Relaxed structures from a DFT study of these cases:
- bis(ethylcyclopentadienyl)ruthenium adsorbed on a full inhibitor layer of acetic acid (bound by AcOH → C2H3O2* + ½ H2; 5.6 per nm²) on bare TiN(100)
- the reaction Ru(EtCp)2 → C14H17Ru* + H* (by C-H scission, on the surface's metal atoms; Ru(EtCp)2 = bis(ethylcyclopentadienyl)ruthenium) at a full inhibitor layer of acetic acid (bound by AcOH → C2H3O2* + ½ H2; 5.6 per nm²) on bare TiN(100)
- the reaction [C2H3O2]* + Ru(EtCp)2 → EtCp* + [C2H3O2]Ru(EtCp)* (Ru(EtCp)2 = bis(ethylcyclopentadienyl)ruthenium) at a full inhibitor layer of acetic acid (bound by AcOH → C2H3O2* + ½ H2; 5.6 per nm²) on bare TiN(100)
- bis(ethylcyclopentadienyl)ruthenium adsorbed on a full inhibitor layer of acetic acid (bound by AcOH → C2H3O2* + ½ H2; 5.6 per nm²), less one molecule per cell, on bare TiN(100)
- the reaction Ru(EtCp)2 → C14H17Ru* + H* (by C-H scission, on the surface's metal atoms; Ru(EtCp)2 = bis(ethylcyclopentadienyl)ruthenium) at a full inhibitor layer of acetic acid (bound by AcOH → C2H3O2* + ½ H2; 5.6 per nm²), less one molecule per cell, on bare TiN(100)

They can include metastable forms and reference structures, such as a clean host or a free molecule. Learned potentials proposed many of the starting structures, and made any amorphous part.

A slab (C32H45N80O18RuTi80), relaxed in r2SCAN+rVV10 with the first 80 atoms held:
256
Lattice="13.3585 0 0 0 13.3585 0 0 0 27.5" pbc="T T F"
N 0 0 6
N 6.679 0 6
Ti 4.676 0.668 6
Ti 11.355 0.668 6
N 2.672 1.336 6
N 9.351 1.336 6
Ti 0.668 2.004 6
Ti 7.347 2.004 6
N 5.343 2.672 6
N 12.023 2.672 6
Ti 3.34 3.34 6
Ti 10.019 3.34 6
N 1.336 4.008 6
N 8.015 4.008 6
Ti 6.011 4.676 6
Ti 12.691 4.676 6
N 4.008 5.343 6
N 10.687 5.343 6
Ti 2.004 6.011 6
Ti 8.683 6.011 6
N 0 6.679 6
N 6.679 6.679 6
Ti 4.676 7.347 6
Ti 11.355 7.347 6
N 2.672 8.015 6
N 9.351 8.015 6
Ti 0.668 8.683 6
Ti 7.347 8.683 6
N 5.343 9.351 6
N 12.023 9.351 6
Ti 3.34 10.019 6
Ti 10.019 10.019 6
N 1.336 10.687 6
N 8.015 10.687 6
Ti 6.011 11.355 6
Ti 12.691 11.355 6
N 4.008 12.023 6
N 10.687 12.023 6
Ti 2.004 12.691 6
Ti 8.683 12.691 6
Ti 0 0 8.112
Ti 6.679 0 8.112
N 4.676 0.668 8.112
N 11.355 0.668 8.112
Ti 2.672 1.336 8.112
Ti 9.351 1.336 8.112
N 0.668 2.004 8.112
N 7.347 2.004 8.112
Ti 5.343 2.672 8.112
Ti 12.023 2.672 8.112
N 3.34 3.34 8.112
N 10.019 3.34 8.112
Ti 1.336 4.008 8.112
Ti 8.015 4.008 8.112
N 6.011 4.676 8.112
N 12.691 4.676 8.112
Ti 4.008 5.343 8.112
Ti 10.687 5.343 8.112
N 2.004 6.011 8.112
N 8.683 6.011 8.112
Ti 0 6.679 8.112
Ti 6.679 6.679 8.112
N 4.676 7.347 8.112
N 11.355 7.347 8.112
Ti 2.672 8.015 8.112
Ti 9.351 8.015 8.112
N 0.668 8.683 8.112
N 7.347 8.683 8.112
Ti 5.343 9.351 8.112
Ti 12.023 9.351 8.112
N 3.34 10.019 8.112
N 10.019 10.019 8.112
Ti 1.336 10.687 8.112
Ti 8.015 10.687 8.112
N 6.011 11.355 8.112
N 12.691 11.355 8.112
Ti 4.008 12.023 8.112
Ti 10.687 12.023 8.112
N 2.004 12.691 8.112
N 8.683 12.691 8.112
Ti 4.675 0.671 10.222
Ti 11.366 0.651 10.241
N 9.356 1.332 10.247
Ti 0.669 2.005 10.23
Ti 7.343 2.001 10.22
N 5.345 2.673 10.246
Ti 3.343 3.347 10.219
Ti 10.018 3.357 10.245
Ti 6.019 4.676 10.212
Ti 1.999 6.012 10.224
Ti 8.681 6.001 10.228
Ti 11.357 7.336 10.225
Ti 4.665 7.357 10.223
N 9.349 8.008 10.249
Ti 0.67 8.686 10.223
Ti 7.344 8.681 10.222
N 12.021 9.348 10.247
Ti 3.343 10.024 10.233
Ti 10.015 10.016 10.217
Ti 6.011 11.356 10.215
Ti 12.692 11.357 10.217
Ti 2.006 12.7 10.223
Ti 8.679 12.673 10.236
N 0.004 0 10.254
N 6.681 -0.001 10.254
N 2.673 1.343 10.255
N 12.02 2.671 10.259
N 1.334 4.008 10.258
N 8.017 4.001 10.259
Ti 12.691 4.681 10.252
N 4.008 5.349 10.251
N 10.687 5.344 10.268
N 0.001 6.68 10.259
N 6.676 6.68 10.253
N 2.668 8.02 10.259
N 5.342 9.353 10.256
N 1.34 10.69 10.253
N 8.013 10.682 10.251
N 4.008 12.026 10.253
N 10.685 12.017 10.258
Ti 9.361 1.317 12.243
N 6.01 4.677 12.242
N 12.692 11.349 12.248
N 6.011 11.358 12.245
N 4.67 0.704 12.285
N 0.652 1.991 12.303
N 7.364 1.974 12.3
Ti 5.357 2.673 12.348
Ti 12.015 2.671 12.29
N 3.37 3.36 12.284
N 2.017 5.993 12.288
N 8.649 5.995 12.302
N 4.657 7.38 12.284
N 11.375 7.363 12.285
N 0.657 8.713 12.289
N 7.352 8.652 12.284
Ti 12.025 9.348 12.343
N 9.991 9.994 12.278
N 2.037 12.711 12.283
N 11.355 0.652 12.366
Ti 2.674 1.364 12.363
N 10.013 3.33 12.383
Ti 1.342 4.008 12.369
Ti 8.013 3.987 12.374
N 12.691 4.675 12.384
Ti 4.013 5.347 12.35
Ti 10.674 5.359 12.39
Ti 0.007 6.674 12.375
Ti 6.672 6.668 12.357
Ti 2.66 8.029 12.374
Ti 9.336 8.014 12.35
Ti 5.343 9.361 12.367
N 3.344 10.029 12.362
Ti 1.346 10.694 12.359
Ti 8.013 10.681 12.361
Ti 4.011 12.041 12.361
Ti 10.684 12 12.371
N 8.684 12.685 12.378
Ti 0.001 13.342 12.359
Ti 6.68 13.351 12.363
O 2.604 1.733 14.412
O 5.615 2.859 14.378
O 1.592 3.741 14.379
O 7.627 3.862 14.409
O 4.29 5.588 14.377
O 10.489 5.796 14.393
O 6.297 6.599 14.391
O 0.303 6.871 14.386
O 9.439 7.778 14.38
O 2.309 7.889 14.396
O 5.7 9.513 14.393
O 11.869 9.594 14.37
O 7.727 10.485 14.373
O 1.252 10.998 14.391
O 10.828 11.583 14.392
O 4.284 12.276 14.381
O 0.257 13.006 14.362
O 6.313 13.242 14.388
H 13.282 1.862 14.896
C 5.198 6.277 14.929
C 0.853 12.058 14.949
C 2.208 2.801 14.962
C 6.578 3.43 14.966
C 9.961 6.786 14.966
C 1.27 7.447 14.965
C 6.745 9.944 14.958
C 11.307 10.559 14.96
C 5.242 12.872 14.95
C 12.281 2.105 15.206
H 12.264 4.347 15.302
H 11.364 0.078 15.417
C 11.746 3.412 15.449
C 11.268 1.144 15.522
H 8.083 1.267 15.526
C 10.096 1.846 15.946
C 10.401 3.245 15.9
H 9.165 12.49 15.994
H 9.705 4.039 16.111
H 4.533 7.805 16.174
C 4.925 6.793 16.311
H 4.492 0.776 16.433
C 8.794 1.234 16.362
C 2.489 3.009 16.42
C 1.139 7.669 16.444
C 6.856 9.785 16.448
C 1.13 12.243 16.412
C 5.067 13.206 16.403
C 6.43 3.621 16.45
H 3.303 3.735 16.487
C 9.91 6.773 16.468
C 11.188 10.487 16.456
H 2.073 12.793 16.478
H 5.569 4.264 16.632
H 0.659 8.644 16.57
H 7.384 8.844 16.63
H 10.136 10.32 16.701
H 4.169 6.192 16.813
H 8.934 6.378 16.765
C 8.927 13.15 16.829
H 6.026 0.014 16.887
H 2.786 2.084 16.908
H 6.217 2.662 16.922
H 1.608 3.433 16.899
H 7.32 4.067 16.887
H 10.684 6.126 16.876
H 0.503 6.908 16.891
H 5.839 6.854 16.899
H 2.114 7.705 16.923
H 9.998 7.785 16.86
H 5.874 9.73 16.913
H 11.789 9.674 16.854
H 7.447 10.595 16.87
H 1.252 11.286 16.916
H 11.474 11.44 16.902
H 4.497 12.43 16.912
H 0.351 12.853 16.871
H 8.37 1.851 17.158
Ru 11.737 2.279 17.317
H 7.995 12.8 17.276
H 9.716 13.065 17.581
H 0.963 1.439 18.406
H 9.137 4.086 18.376
C 13.349 1.796 18.706
H 0.243 4.027 18.747
C 12.967 3.163 18.882
C 12.211 0.984 18.998
H 12.174 13.264 18.964
H 11.251 5.286 19.092
C 11.593 3.208 19.285
C 11.13 1.852 19.353
C 9.334 4.351 19.416
H 10.132 1.537 19.621
H 8.842 5.3 19.637
C 10.835 4.444 19.655
H 8.877 3.586 20.047
H 11.02 4.668 20.714

A slab (C32H45N80O18RuTi80), relaxed in r2SCAN+rVV10 with the first 80 atoms held:
256
Lattice="13.3585 0 0 0 13.3585 0 0 0 27.5" pbc="T T F"
N 0 0 6
N 6.679 0 6
Ti 4.676 0.668 6
Ti 11.355 0.668 6
N 2.672 1.336 6
N 9.351 1.336 6
Ti 0.668 2.004 6
Ti 7.347 2.004 6
N 5.343 2.672 6
N 12.023 2.672 6
Ti 3.34 3.34 6
Ti 10.019 3.34 6
N 1.336 4.008 6
N 8.015 4.008 6
Ti 6.011 4.676 6
Ti 12.691 4.676 6
N 4.008 5.343 6
N 10.687 5.343 6
Ti 2.004 6.011 6
Ti 8.683 6.011 6
N 0 6.679 6
N 6.679 6.679 6
Ti 4.676 7.347 6
Ti 11.355 7.347 6
N 2.672 8.015 6
N 9.351 8.015 6
Ti 0.668 8.683 6
Ti 7.347 8.683 6
N 5.343 9.351 6
N 12.023 9.351 6
Ti 3.34 10.019 6
Ti 10.019 10.019 6
N 1.336 10.687 6
N 8.015 10.687 6
Ti 6.011 11.355 6
Ti 12.691 11.355 6
N 4.008 12.023 6
N 10.687 12.023 6
Ti 2.004 12.691 6
Ti 8.683 12.691 6
Ti 0 0 8.112
Ti 6.679 0 8.112
N 4.676 0.668 8.112
N 11.355 0.668 8.112
Ti 2.672 1.336 8.112
Ti 9.351 1.336 8.112
N 0.668 2.004 8.112
N 7.347 2.004 8.112
Ti 5.343 2.672 8.112
Ti 12.023 2.672 8.112
N 3.34 3.34 8.112
N 10.019 3.34 8.112
Ti 1.336 4.008 8.112
Ti 8.015 4.008 8.112
N 6.011 4.676 8.112
N 12.691 4.676 8.112
Ti 4.008 5.343 8.112
Ti 10.687 5.343 8.112
N 2.004 6.011 8.112
N 8.683 6.011 8.112
Ti 0 6.679 8.112
Ti 6.679 6.679 8.112
N 4.676 7.347 8.112
N 11.355 7.347 8.112
Ti 2.672 8.015 8.112
Ti 9.351 8.015 8.112
N 0.668 8.683 8.112
N 7.347 8.683 8.112
Ti 5.343 9.351 8.112
Ti 12.023 9.351 8.112
N 3.34 10.019 8.112
N 10.019 10.019 8.112
Ti 1.336 10.687 8.112
Ti 8.015 10.687 8.112
N 6.011 11.355 8.112
N 12.691 11.355 8.112
Ti 4.008 12.023 8.112
Ti 10.687 12.023 8.112
N 2.004 12.691 8.112
N 8.683 12.691 8.112
Ti 4.681 0.667 10.212
Ti 11.374 0.672 10.239
N 9.354 1.331 10.247
Ti 0.642 2.014 10.247
Ti 7.34 2.001 10.215
N 5.344 2.671 10.239
Ti 3.339 3.344 10.216
Ti 10.045 3.346 10.245
N 8.019 3.999 10.25
Ti 6.013 4.676 10.198
N 4.009 5.349 10.244
Ti 1.996 6.01 10.229
Ti 8.683 6 10.221
N 6.677 6.681 10.245
Ti 11.362 7.338 10.231
Ti 4.669 7.355 10.213
N 9.35 8.011 10.25
Ti 0.665 8.681 10.221
Ti 7.345 8.687 10.216
N 12.02 9.351 10.249
Ti 3.349 10.021 10.219
Ti 10.017 10.017 10.214
N 1.34 10.689 10.239
N 8.014 10.684 10.249
Ti 6.014 11.357 10.213
Ti 12.685 11.358 10.211
N 4.007 12.024 10.245
Ti 2.003 12.701 10.215
Ti 8.679 12.674 10.234
N 2.668 1.341 10.254
N 12.021 2.674 10.276
N 1.333 4.006 10.271
Ti 12.686 4.662 10.278
N 10.69 5.344 10.27
N 0 6.671 10.273
N 2.671 8.019 10.253
N 5.345 9.353 10.251
N 10.684 12.024 10.258
N 0.005 13.356 10.263
N 6.682 13.357 10.254
Ti 9.337 1.314 12.242
N 6.012 4.676 12.231
N 12.691 11.347 12.239
N 6.011 11.357 12.242
N 4.671 0.694 12.27
N 0.648 1.983 12.323
N 7.362 1.971 12.298
Ti 5.347 2.679 12.338
N 9.999 3.335 12.345
N 3.384 3.354 12.283
Ti 4.035 5.363 12.346
N 2.031 5.996 12.291
N 8.638 5.998 12.293
Ti 6.681 6.667 12.344
N 4.664 7.38 12.282
N 11.373 7.373 12.295
N 0.662 8.721 12.299
N 7.349 8.659 12.272
N 3.356 10.028 12.335
N 9.989 10 12.287
Ti 1.348 10.665 12.33
Ti 4.006 12.03 12.348
N 2.041 12.706 12.276
N 11.352 0.645 12.38
Ti 2.687 1.332 12.357
Ti 1.447 3.984 12.372
Ti 7.985 3.977 12.351
Ti 10.582 5.385 12.372
Ti 0.038 6.779 12.379
Ti 2.694 8.026 12.365
Ti 9.34 8.033 12.352
Ti 5.35 9.36 12.361
Ti 12.003 9.377 12.361
Ti 8.014 10.687 12.36
Ti 10.681 12.018 12.375
N 8.675 12.686 12.372
Ti 0.023 13.315 12.38
Ti 6.669 13.354 12.367
Ti 11.983 2.576 12.525
N 12.704 4.705 12.537
H 12.626 4.531 13.562
O 2.67 1.684 14.369
O 5.627 2.855 14.378
O 1.739 3.728 14.4
O 7.642 3.849 14.379
O 4.302 5.573 14.367
O 10.331 5.7 14.378
O 6.305 6.588 14.388
O 0.339 6.985 14.417
O 9.357 7.721 14.367
O 2.369 7.94 14.368
O 5.703 9.507 14.389
O 11.833 9.663 14.377
O 7.726 10.486 14.368
O 1.318 10.893 14.359
O 10.8 11.657 14.391
O 4.256 12.247 14.355
O 0.301 12.881 14.356
O 6.265 13.248 14.397
C 11.801 2.561 14.695
C 2.373 2.779 14.94
C 5.216 6.24 14.932
C 9.651 6.617 14.917
C 0.925 11.948 14.93
C 5.202 12.843 14.947
C 6.618 3.379 14.958
C 1.295 7.616 14.957
C 6.746 9.944 14.955
C 11.246 10.622 14.96
H 9.658 3.093 15.115
H 0.35 1.558 15.28
C 10.545 2.552 15.414
C 12.684 1.773 15.515
H 8.115 0.634 16.014
H 8.02 6.494 16.216
H 4.499 7.686 16.246
H 11.876 6.255 16.323
C 9.103 6.38 16.289
C 4.954 6.695 16.337
C 2.788 2.909 16.372
H 0.935 5.146 16.399
C 1.171 8.053 16.386
H 1.377 9.124 16.414
C 6.859 9.798 16.445
C 11.035 10.501 16.441
C 1.206 12.088 16.399
C 5.021 13.057 16.422
H 3.753 2.426 16.509
C 6.576 3.451 16.459
H 4.022 0.099 16.593
C 11.975 1.228 16.626
C 10.64 1.728 16.584
H 9.365 5.381 16.623
H 7.488 8.925 16.638
H 10.004 10.167 16.591
H 9.233 12.766 16.562
H 2.827 3.953 16.674
H 2.116 11.546 16.651
H 1.291 13.139 16.669
H 5.78 0.361 16.823
Ru 12.042 3.384 16.794
H 5.617 3.857 16.78
H 7.396 4.051 16.844
H 4.245 6.036 16.835
H 0.187 7.834 16.787
C 8.642 0.263 16.896
H 6.653 2.437 16.859
H 5.874 6.79 16.911
H 5.886 9.638 16.904
H 11.71 9.765 16.873
H 7.356 10.671 16.869
H 11.143 11.473 16.922
H 5.078 12.092 16.93
H 2.042 2.396 16.984
H 9.483 7.131 16.984
H 1.928 7.55 16.99
H 0.375 11.657 16.963
C 0.148 4.965 17.114
C 12.205 5.55 17.07
H 12.372 0.565 17.383
C 9.535 1.343 17.512
H 7.898 13.268 17.616
H 8.935 2.224 17.762
C 11.446 5.007 18.149
C 0.186 4.065 18.221
H 10.431 5.255 18.419
H 9.966 0.984 18.452
H 1.034 3.478 18.538
C 12.262 4.075 18.86
H 12.499 1.373 19.524
H 10.785 3.147 20.055
C 11.858 3.354 20.107
C 12.621 2.061 20.363
H 0.331 2.248 20.488
H 11.996 4.027 20.963
H 12.264 1.569 21.269

A slab (C32H45N80O18RuTi80), relaxed in r2SCAN+rVV10 with the first 80 atoms held:
256
Lattice="13.3585 0 0 0 13.3585 0 0 0 27.5" pbc="T T F"
N 0 0 6
N 6.679 0 6
Ti 4.676 0.668 6
Ti 11.355 0.668 6
N 2.672 1.336 6
N 9.351 1.336 6
Ti 0.668 2.004 6
Ti 7.347 2.004 6
N 5.343 2.672 6
N 12.023 2.672 6
Ti 3.34 3.34 6
Ti 10.019 3.34 6
N 1.336 4.008 6
N 8.015 4.008 6
Ti 6.011 4.676 6
Ti 12.691 4.676 6
N 4.008 5.343 6
N 10.687 5.343 6
Ti 2.004 6.011 6
Ti 8.683 6.011 6
N 0 6.679 6
N 6.679 6.679 6
Ti 4.676 7.347 6
Ti 11.355 7.347 6
N 2.672 8.015 6
N 9.351 8.015 6
Ti 0.668 8.683 6
Ti 7.347 8.683 6
N 5.343 9.351 6
N 12.023 9.351 6
Ti 3.34 10.019 6
Ti 10.019 10.019 6
N 1.336 10.687 6
N 8.015 10.687 6
Ti 6.011 11.355 6
Ti 12.691 11.355 6
N 4.008 12.023 6
N 10.687 12.023 6
Ti 2.004 12.691 6
Ti 8.683 12.691 6
Ti 0 0 8.112
Ti 6.679 0 8.112
N 4.676 0.668 8.112
N 11.355 0.668 8.112
Ti 2.672 1.336 8.112
Ti 9.351 1.336 8.112
N 0.668 2.004 8.112
N 7.347 2.004 8.112
Ti 5.343 2.672 8.112
Ti 12.023 2.672 8.112
N 3.34 3.34 8.112
N 10.019 3.34 8.112
Ti 1.336 4.008 8.112
Ti 8.015 4.008 8.112
N 6.011 4.676 8.112
N 12.691 4.676 8.112
Ti 4.008 5.343 8.112
Ti 10.687 5.343 8.112
N 2.004 6.011 8.112
N 8.683 6.011 8.112
Ti 0 6.679 8.112
Ti 6.679 6.679 8.112
N 4.676 7.347 8.112
N 11.355 7.347 8.112
Ti 2.672 8.015 8.112
Ti 9.351 8.015 8.112
N 0.668 8.683 8.112
N 7.347 8.683 8.112
Ti 5.343 9.351 8.112
Ti 12.023 9.351 8.112
N 3.34 10.019 8.112
N 10.019 10.019 8.112
Ti 1.336 10.687 8.112
Ti 8.015 10.687 8.112
N 6.011 11.355 8.112
N 12.691 11.355 8.112
Ti 4.008 12.023 8.112
Ti 10.687 12.023 8.112
N 2.004 12.691 8.112
N 8.683 12.691 8.112
Ti 11.361 0.648 10.239
Ti 4.674 0.671 10.22
N 9.356 1.332 10.243
Ti 0.675 2.006 10.225
Ti 7.347 1.998 10.22
N 5.345 2.672 10.245
Ti 3.342 3.35 10.22
Ti 10.013 3.358 10.244
Ti 6.02 4.675 10.213
Ti 12.694 4.689 10.25
Ti 1.999 6.011 10.23
Ti 8.683 6 10.226
Ti 11.359 7.333 10.228
Ti 4.663 7.356 10.223
N 9.351 8.008 10.246
Ti 0.669 8.685 10.228
Ti 7.343 8.679 10.22
Ti 3.341 10.025 10.235
Ti 10.016 10.017 10.217
Ti 6.011 11.355 10.215
Ti 12.692 11.357 10.216
Ti 2.005 12.698 10.222
Ti 8.679 12.675 10.236
N 0.003 0.002 10.251
N 2.674 1.343 10.251
N 12.021 2.673 10.251
N 1.334 4.009 10.264
N 8.016 4.001 10.258
N 4.009 5.349 10.253
N 10.688 5.343 10.274
N 0.003 6.682 10.264
N 6.675 6.679 10.252
N 2.667 8.02 10.26
N 12.021 9.348 10.251
N 5.341 9.353 10.255
N 1.339 10.691 10.256
N 8.012 10.681 10.251
N 4.008 12.026 10.254
N 10.685 12.016 10.254
N 6.681 13.357 10.252
N 6.012 4.675 12.245
N 6.011 11.357 12.245
N 12.69 11.354 12.245
N 4.671 0.702 12.282
Ti 9.365 1.311 12.251
N 0.647 1.996 12.304
N 7.363 1.972 12.291
Ti 5.355 2.674 12.346
Ti 12.016 2.682 12.254
N 3.37 3.359 12.286
N 2.018 5.991 12.295
N 8.65 5.991 12.294
N 4.659 7.378 12.286
N 11.376 7.358 12.295
Ti 9.339 8.013 12.342
N 0.657 8.717 12.297
N 7.351 8.651 12.281
N 9.989 9.995 12.278
N 2.035 12.715 12.282
Ti 13.349 0.001 12.356
N 11.358 0.663 12.373
Ti 2.676 1.355 12.357
N 10.018 3.331 12.384
Ti 1.348 3.999 12.381
Ti 8.015 3.984 12.372
N 12.69 4.672 12.39
Ti 4.015 5.349 12.355
Ti 10.675 5.355 12.411
Ti 0.006 6.672 12.385
Ti 6.673 6.666 12.356
Ti 2.659 8.035 12.375
Ti 12.027 9.349 12.352
Ti 5.343 9.356 12.364
N 3.341 10.031 12.364
Ti 1.34 10.707 12.365
Ti 8.01 10.68 12.36
Ti 4.014 12.04 12.363
Ti 10.685 11.997 12.365
N 8.683 12.682 12.372
Ti 6.679 13.355 12.36
O 9.419 7.754 14.345
O 2.617 1.679 14.39
O 5.628 2.844 14.376
O 1.612 3.692 14.406
O 7.657 3.816 14.406
O 4.303 5.573 14.383
O 10.428 5.747 14.431
O 6.315 6.574 14.389
O 0.324 6.86 14.395
O 2.33 7.878 14.399
O 5.69 9.505 14.389
O 11.845 9.61 14.372
O 7.713 10.487 14.381
O 1.219 11.06 14.381
O 10.815 11.605 14.382
O 4.307 12.269 14.39
O 0.211 13.067 14.363
O 6.331 13.246 14.38
H 9.202 1.587 14.703
H 10.552 0.435 14.897
C 5.235 6.219 14.944
C 0.823 12.119 14.941
C 2.216 2.73 14.967
C 6.61 3.377 14.964
C 9.87 6.746 14.963
C 1.318 7.385 14.974
C 6.72 9.962 14.961
C 11.26 10.569 14.952
C 5.283 12.834 14.958
H 12.707 1.877 15.101
C 9.886 1.108 15.435
C 12.071 2.49 15.729
H 8.513 12.86 15.858
C 10.704 2.197 16.046
H 0.045 4.182 16.341
H 4.574 7.641 16.318
C 9.035 0.293 16.4
C 2.441 2.837 16.448
C 12.453 3.679 16.422
C 5.018 6.643 16.367
C 11.046 10.458 16.433
C 1.127 12.305 16.393
H 2.129 12.742 16.443
C 5.193 13.062 16.439
C 6.519 3.488 16.462
C 9.721 6.775 16.457
C 1.293 7.393 16.476
C 6.782 9.855 16.459
H 4.84 0.729 16.581
H 10.029 10.084 16.582
H 2.63 3.875 16.719
H 9.061 7.587 16.75
H 7.212 8.879 16.698
H 3.267 2.2 16.755
H 5.483 3.639 16.761
H 7.151 4.294 16.827
H 9.343 5.817 16.808
H 1.599 6.403 16.826
H 0.278 7.571 16.827
H 0.421 13.008 16.828
H 8.292 0.915 16.904
H 6.861 2.547 16.9
H 4.321 5.978 16.873
H 5.962 6.709 16.905
H 10.705 6.932 16.902
H 1.981 8.137 16.872
H 11.75 9.757 16.878
H 5.785 9.901 16.891
H 7.427 10.628 16.873
H 1.14 11.352 16.919
H 11.113 11.44 16.897
H 4.484 12.378 16.9
H 6.176 12.98 16.9
H 1.529 2.511 16.96
C 10.256 3.207 16.954
C 11.335 4.114 17.187
H 9.672 13.21 17.168
H 9.269 3.268 17.387
H 11.315 4.972 17.838
Ru 11.899 2.173 17.918
H 12.24 12.632 18.448
H 1.084 0.833 18.612
C 12.298 0.246 18.911
C 0.103 1.071 18.995
H 1.481 3.461 19.342
C 11.233 0.921 19.578
H 10.22 0.562 19.682
C 13.124 2.264 19.712
C 11.742 2.16 20.075
C 0.706 3.357 20.107
H 0.164 4.307 20.135
H 11.181 2.904 20.624
H 1.919 2.157 21.452
C 1.353 3.09 21.468
H 2.034 3.897 21.746
H 0.594 3.003 22.247
